Relaxed structures: P63/mmc AuSn(10-10) on P4/mbm Nb3B2(111)

2 cells of AuSn(10-10) on 1 of Nb3B2(111), with [1-213] along [01-1]; the film is strained by +1.1% and −1.9% in the plane and +0.3% along its normal. The learned potential PET-MAD placed the film on the substrate, for up to three pairs of terminations. DFT then relaxed up to 6 Å on each side of the interface, with the rest of the substrate held and the rest of the film rigid, and the same atoms of each slab alone.

The interface (16 Au, 20 B, 30 Nb and 16 Sn atoms), relaxed in r2SCAN+rVV10:
82
Lattice="7.014 0 0 -1.5423 6.8423 0 0 0 40.32" pbc="T T F"
Nb 2.047 6.78 6.629
B 1.409 0.593 7.012
B 2.472 1.92 7.012
Nb 0.248 2.613 7.322
B 5.272 4.202 7.543
Nb 4.638 1.929 8.064
Nb 2.881 4.094 8.115
Nb 0.335 5.322 8.065
Nb 4.851 6.555 8.115
B 2.524 6.396 8.884
Nb 2.129 1.102 9.199
B -0.22 1.784 9.466
B 0.949 3.245 9.466
Nb 5.637 3.906 9.869
B 3.674 5.477 9.993
Nb 4.845 0.934 10.791
Nb 3.1 3.143 10.755
Nb 1.349 5.333 10.791
Nb -1.19 6.548 10.756
B 2.518 0.791 11.565
Nb 0.563 2.355 11.727
B 5.243 3.037 12.093
B -0.616 4.481 12.093
Nb 4.072 5.157 12.468
B 2.12 6.718 12.648
Nb 5.82 0.955 13.408
Nb 3.291 2.177 13.408
Nb 1.542 4.376 13.408
Nb -0.206 6.574 13.408
B 0.965 2.033 14.167
Nb 6.019 3.6 14.343
B 3.7 4.273 14.721
B 4.853 5.714 14.721
Nb 2.539 6.383 15.103
B 2.117 1.111 15.263
Nb -0.2 0.981 16.038
Nb 1.734 3.401 16.038
Nb 4.268 2.192 16.052
Nb -0.006 5.618 16.052
B -0.588 3.275 16.795
Nb 4.471 4.838 16.998
B 4.883 0.139 17.29
B 2.131 5.469 17.29
Nb 2.487 0.815 17.663
B 0.551 2.364 17.924
Nb 5.301 2.189 18.647
Nb 0.223 4.611 18.648
Nb 2.764 3.428 18.741
Nb 5.471 6.813 18.741
B 5.01 4.407 19.381
Sn 2.705 6.25 19.571
Sn 1.608 1.518 20.568
Au 4.141 3.153 21.186
Au -0.972 5.53 21.186
Au 5.917 0.949 21.356
Au 1.568 4.281 21.356
Sn 3.505 0 22.683
Sn -0.649 3.322 22.832
Sn 2.85 3.454 23.744
Sn 5.462 6.721 23.744
Au 2.45 0.842 25.09
Au 0.355 2.518 25.244
Au 5.202 4.251 25.242
Au 3.06 5.964 25.186
Sn 4.914 1.677 26.404
Sn 0.636 5.098 26.404
Sn 1.407 1.675 27.674
Sn 4.143 5.096 27.674
Au 5.986 0.821 28.92
Au 3.848 2.53 28.92
Au 1.707 4.242 28.92
Au -0.43 5.951 28.92
Sn -0.731 3.388 30.073
Sn 2.005 6.809 30.073
Sn 2.782 3.396 31.48
Sn -1.496 6.817 31.48
Au 2.481 0.832 32.587
Au 0.353 2.535 32.586
Au 5.216 4.253 32.587
Au 3.089 5.956 32.586
Sn 4.923 1.684 33.735
Sn 0.645 5.105 33.735

The slab of P4/mbm Nb3B2(111) alone (20 B and 30 Nb atoms), relaxed in r2SCAN+rVV10:
50
Lattice="7.014 0 0 -1.5423 6.8423 0 0 0 25.92" pbc="T T F"
Nb 2.047 6.78 6.654
B 1.409 0.593 7.038
B 2.472 1.92 7.038
Nb 0.248 2.613 7.348
B 5.272 4.202 7.569
Nb 4.638 1.929 8.09
Nb 2.881 4.094 8.14
Nb 0.335 5.322 8.091
Nb 4.851 6.555 8.141
B 2.524 6.396 8.91
Nb 2.129 1.102 9.225
B -0.22 1.784 9.492
B 0.949 3.245 9.492
Nb 5.637 3.906 9.894
B 3.674 5.477 10.019
Nb 4.845 0.934 10.817
Nb 3.1 3.143 10.781
Nb 1.349 5.333 10.817
Nb -1.19 6.548 10.782
B 2.518 0.791 11.591
Nb 0.563 2.355 11.752
B 5.243 3.037 12.118
B -0.616 4.481 12.118
Nb 4.072 5.157 12.494
B 2.12 6.718 12.674
Nb 5.82 0.955 13.434
Nb 3.291 2.177 13.434
Nb 1.542 4.376 13.434
Nb -0.206 6.574 13.434
B 0.969 2.029 14.196
Nb 6.018 3.601 14.363
B 3.694 4.268 14.743
B 4.856 5.722 14.743
Nb 2.543 6.38 15.113
B 2.116 1.112 15.297
Nb -0.197 0.965 16.078
Nb 4.266 2.179 16.079
Nb 1.752 3.401 16.078
Nb 0.006 5.623 16.079
B -0.576 3.265 16.8
Nb 4.475 4.835 16.966
B 4.859 0.086 17.413
B 2.178 5.505 17.412
Nb 2.529 0.782 17.673
B 0.59 2.333 17.99
Nb 5.292 2.258 18.596
Nb 0.154 4.604 18.597
Nb 2.771 3.431 18.767
Nb 5.469 6.806 18.767
B 4.987 4.426 19.229

The strained slab of P63/mmc AuSn(10-10) alone (16 Au and 16 Sn atoms), relaxed in r2SCAN+rVV10:
32
Lattice="7.014 0 0 -1.5423 6.8423 0 0 0 26.88" pbc="T T F"
Sn 1.37 1.706 6.76
Sn 4.105 5.128 6.761
Au 5.949 0.85 7.957
Au 3.803 2.565 7.957
Au 1.67 4.27 7.957
Au -0.475 5.986 7.957
Sn -0.77 3.417 8.981
Sn 1.966 6.838 8.981
Sn 2.734 3.416 10.422
Sn 5.47 6.837 10.422
Au 2.443 0.843 11.588
Au 0.289 2.566 11.588
Au 5.179 4.265 11.588
Au 3.025 5.987 11.588
Sn 4.872 1.705 12.794
Sn 0.594 5.126 12.794
Sn 1.365 1.703 14.065
Sn 4.101 5.125 14.065
Au 5.944 0.849 15.31
Au 3.806 2.558 15.311
Au 1.666 4.27 15.31
Au -0.472 5.979 15.311
Sn 6.241 3.416 16.464
Sn 1.963 6.838 16.464
Sn 0.005 0.003 17.87
Sn 2.74 3.424 17.87
Au 2.439 0.86 18.978
Au 0.312 2.563 18.977
Au 5.175 4.281 18.978
Au 3.047 5.984 18.977
Sn 4.881 1.712 20.125
Sn 0.603 5.133 20.125

The interface (16 Au, 20 B, 30 Nb and 16 Sn atoms), relaxed in r2SCAN+rVV10:
82
Lattice="7.014 0 0 -1.5423 6.8423 0 0 0 40.32" pbc="T T F"
B 1.273 0.718 6.635
B 2.319 2.025 6.636
Nb 0.162 2.68 6.918
B 5.292 4.187 7.133
Nb 4.561 1.866 7.549
Nb 0.38 5.411 7.548
Nb 2.899 4.053 7.712
Nb 4.894 6.545 7.712
B 2.574 6.357 8.504
Nb 2.131 1.1 8.784
B -0.247 1.791 9.035
B 0.937 3.27 9.034
Nb 5.633 3.91 9.452
B 3.692 5.463 9.594
Nb 3.102 3.132 10.331
Nb -1.18 6.549 10.332
Nb 4.844 0.932 10.356
Nb 1.35 5.333 10.355
B 2.521 0.789 11.14
Nb 0.56 2.357 11.296
B 5.243 3.037 11.666
B -0.616 4.481 11.666
Nb 4.072 5.157 12.041
B 2.12 6.718 12.221
Nb 5.82 0.955 12.981
Nb 3.291 2.177 12.981
Nb 1.542 4.376 12.981
Nb -0.206 6.574 12.981
B 0.963 2.035 13.741
Nb 6.02 3.599 13.906
B 3.697 4.264 14.286
B 4.861 5.72 14.286
Nb 2.536 6.386 14.687
B 2.11 1.117 14.845
Nb -0.204 0.976 15.617
Nb 4.268 2.174 15.628
Nb 1.739 3.406 15.617
Nb 0.011 5.622 15.628
B -0.588 3.275 16.335
Nb 4.474 4.836 16.48
B 4.89 0.101 16.985
B 2.171 5.471 16.985
Nb 2.514 0.795 17.266
B 0.536 2.376 17.445
Nb 5.272 2.223 18.177
Nb 0.185 4.632 18.177
Nb 0.056 0.075 18.423
Nb 2.676 3.351 18.423
B 4.849 4.537 18.692
Nb 3.088 5.944 19.092
Sn 2.531 0.783 20.137
Sn 5.673 3.879 20.709
Au 5.394 1.142 20.893
Au 1.267 4.753 20.894
Au 3.219 2.992 21.66
Au -1.014 6.469 21.66
Sn 0.699 2.248 22.649
Sn 3.404 5.694 22.628
Sn 4.299 2.15 23.966
Sn 0.049 5.605 23.965
Au 1.861 1.323 25.203
Au -0.278 3.034 25.158
Au 4.601 4.741 25.152
Au 2.465 6.449 25.173
Sn 6.482 0.433 26.388
Sn 2.204 3.854 26.388
Sn 2.974 0.431 27.658
Sn 5.71 3.853 27.658
Au 5.415 1.286 28.904
Au 3.275 2.998 28.904
Au 1.137 4.707 28.904
Au -1.003 6.419 28.904
Sn 0.837 2.144 30.057
Sn 3.573 5.566 30.057
Sn 4.35 2.152 31.464
Sn 0.072 5.573 31.464
Au 1.921 1.291 32.57
Au -0.23 3.009 32.571
Au 4.657 4.713 32.57
Au 2.506 6.431 32.571
Sn 6.491 0.44 33.719
Sn 2.213 3.861 33.719

The slab of P4/mbm Nb3B2(111) alone (20 B and 30 Nb atoms), relaxed in r2SCAN+rVV10:
50
Lattice="7.014 0 0 -1.5423 6.8423 0 0 0 25.6" pbc="T T F"
B 1.273 0.718 6.611
B 2.319 2.025 6.613
Nb 0.162 2.68 6.894
B 5.292 4.187 7.11
Nb 4.561 1.866 7.525
Nb 0.38 5.411 7.525
Nb 2.899 4.053 7.688
Nb 4.894 6.545 7.689
B 2.574 6.357 8.481
Nb 2.131 1.1 8.761
B -0.247 1.791 9.011
B 0.937 3.27 9.011
Nb 5.633 3.91 9.428
B 3.692 5.463 9.57
Nb 4.844 0.932 10.332
Nb 3.102 3.132 10.307
Nb 1.35 5.333 10.332
Nb -1.18 6.549 10.308
B 2.521 0.789 11.116
Nb 0.56 2.357 11.272
B 5.243 3.037 11.642
B -0.616 4.481 11.642
Nb 4.072 5.157 12.018
B 2.12 6.718 12.198
Nb 5.82 0.955 12.957
Nb 3.291 2.177 12.957
Nb 1.542 4.376 12.957
Nb -0.206 6.574 12.957
B 0.964 2.034 13.717
Nb 6.017 3.602 13.89
B 3.692 4.271 14.263
B 4.853 5.723 14.263
Nb 2.534 6.387 14.662
B 2.112 1.116 14.825
Nb -0.204 0.98 15.597
Nb 4.266 2.18 15.611
Nb 1.735 3.405 15.597
Nb 0.005 5.623 15.611
B -0.591 3.277 16.334
Nb 4.478 4.832 16.466
B 4.886 0.107 16.939
B 2.163 5.473 16.938
Nb 2.519 0.79 17.235
B 0.551 2.364 17.473
Nb 5.269 2.251 18.148
Nb 0.157 4.628 18.148
Nb 0.017 0.009 18.304
Nb 2.731 3.402 18.304
B 4.859 4.528 18.838
Nb 3.05 5.974 19

The interface (16 Au, 20 B, 30 Nb and 16 Sn atoms), relaxed in r2SCAN+rVV10:
82
Lattice="7.014 0 0 -1.5423 6.8423 0 0 0 40.32" pbc="T T F"
Nb 1.633 1.506 6.533
B -0.183 2.95 6.703
Nb 6.209 0.647 7.198
Nb 1.926 4.064 7.2
Nb 4.494 2.866 7.394
Nb -0.613 5.247 7.392
B 4.11 5.13 8.088
Nb 2.11 6.728 8.304
B 1.308 0.557 8.614
B 2.483 2.022 8.614
Nb 0.168 2.67 9.064
B 5.234 4.229 9.212
Nb 4.646 1.884 9.921
Nb 2.901 4.097 9.941
Nb 0.377 5.316 9.921
Nb 4.85 6.534 9.942
B 2.52 6.4 10.695
Nb 2.107 1.12 10.88
B -0.22 1.796 11.264
B 0.936 3.24 11.263
Nb 5.62 3.92 11.635
B 3.662 5.485 11.807
Nb 4.833 0.943 12.567
Nb 3.085 3.142 12.567
Nb 1.336 5.341 12.567
Nb -1.194 6.563 12.567
B 2.507 0.8 13.326
Nb 0.555 2.361 13.506
B 5.242 3.027 13.886
B -0.608 4.484 13.883
Nb 4.08 5.151 14.263
B 2.121 6.718 14.413
Nb 5.83 0.945 15.222
Nb 3.292 2.165 15.194
Nb 1.554 4.37 15.212
Nb -0.197 6.579 15.202
B 0.957 2.03 15.972
Nb 6.016 3.602 16.104
B 3.716 4.229 16.541
B 4.905 5.718 16.545
Nb 2.534 6.386 16.793
B 2.108 1.122 17.02
Nb 1.762 3.426 17.812
Nb 6.794 0.968 17.88
Nb 4.243 2.087 17.969
Nb 0.096 5.681 17.984
B -0.572 3.309 18.341
Nb 4.468 4.867 18.682
B 4.884 0 18.975
B 2.251 5.455 18.992
Au 3.067 0.326 20.269
Au 5.827 2.84 20.335
Sn 3.017 3.099 20.496
Sn -1.006 6.191 20.73
Au 3.459 5.547 21.647
Au 0.91 1.942 21.779
Sn 5.253 1.314 22.62
Sn 0.908 4.683 22.6
Sn 4.498 4.773 24
Sn 1.866 1.276 24.158
Au 4.329 2.172 25.131
Au -0.001 5.516 25.142
Au 6.434 0.436 25.274
Au 2.145 3.848 25.29
Sn -0.257 2.969 26.429
Sn 2.479 6.39 26.429
Sn 3.25 2.968 27.699
Sn -1.028 6.389 27.699
Au 2.955 0.401 28.945
Au 0.815 2.113 28.945
Au 5.691 3.822 28.945
Au 3.55 5.534 28.945
Sn 5.39 1.259 30.098
Sn 1.112 4.681 30.098
Sn 1.889 1.267 31.505
Sn 4.625 4.688 31.505
Au 6.474 0.406 32.611
Au 4.324 2.124 32.612
Au 2.196 3.828 32.611
Au 0.045 5.545 32.612
Sn -0.248 2.976 33.76
Sn 2.488 6.397 33.76

The slab of P4/mbm Nb3B2(111) alone (20 B and 30 Nb atoms), relaxed in r2SCAN+rVV10:
50
Lattice="7.014 0 0 -1.5423 6.8423 0 0 0 25.6" pbc="T T F"
Nb 1.633 1.506 6.608
B -0.183 2.95 6.778
Nb 6.209 0.647 7.273
Nb 1.926 4.064 7.275
Nb 4.494 2.866 7.469
Nb -0.613 5.247 7.467
B 4.11 5.13 8.163
Nb 2.11 6.728 8.379
B 1.308 0.557 8.689
B 2.483 2.022 8.689
Nb 0.168 2.67 9.139
B 5.234 4.229 9.287
Nb 4.646 1.884 9.996
Nb 2.901 4.097 10.016
Nb 0.377 5.316 9.996
Nb 4.85 6.534 10.017
B 2.52 6.4 10.77
Nb 2.107 1.12 10.955
B -0.22 1.796 11.339
B 0.936 3.24 11.338
Nb 5.62 3.92 11.71
B 3.662 5.485 11.882
Nb 4.833 0.943 12.642
Nb 3.085 3.142 12.642
Nb 1.336 5.341 12.642
Nb -1.194 6.563 12.642
B 2.507 0.8 13.401
Nb 0.555 2.361 13.581
B 5.238 3.03 13.96
B -0.611 4.488 13.96
Nb 4.081 5.15 14.335
B 2.114 6.723 14.488
Nb 5.825 0.948 15.292
Nb 3.287 2.171 15.286
Nb 1.55 4.373 15.292
Nb -0.201 6.58 15.286
B 0.964 2.034 16.047
Nb 6.028 3.593 16.173
B 3.715 4.238 16.605
B 4.891 5.707 16.605
Nb 2.51 6.406 16.877
B 2.081 1.14 17.159
Nb 6.779 0.957 17.911
Nb 1.75 3.44 17.911
Nb 4.277 2.071 18.05
Nb 0.113 5.635 18.049
B -0.61 3.291 18.484
Nb 4.52 4.8 18.71
B 2.368 5.448 19.015
B 3.414 6.756 19.015
